Relaxed surfaces of AlLiP2Se6 (P-31c)

Miller indices refer to the conventional cell with roughly a = 6.2 Å, c = 13.5 Å. A slab's termination, or an adsorbate's site, needn't be the most stable one. Unless it was free, the lattice is the bulk crystal's, which may come from another functional.

A (0001) slab (2 Al, 2 Li, 4 P and 12 Se atoms), relaxed in r2SCAN:
20
Lattice="6.3166 0 0 -3.1583 5.4703 0 0 0 24.4012" pbc="T T F"
Se 4.352 0.065 7.029
Se 1.039 1.669 7.029
Se 4.084 3.736 7.029
P 3.158 1.823 7.603
Al 0 0 8.704
Li 0 3.647 8.703
P 3.158 1.823 9.805
Se 1.968 0.064 10.38
Se 5.278 1.672 10.38
Se 2.23 3.735 10.38
Se 0.929 1.736 14.021
Se -2.12 3.798 14.021
Se 1.191 5.407 14.021
P 0 3.647 14.597
Al 0 0 15.697
Li 3.158 1.823 15.698
P 0 3.647 16.798
Se -0.926 1.734 17.372
Se 2.119 3.801 17.372
Se -1.193 5.405 17.372
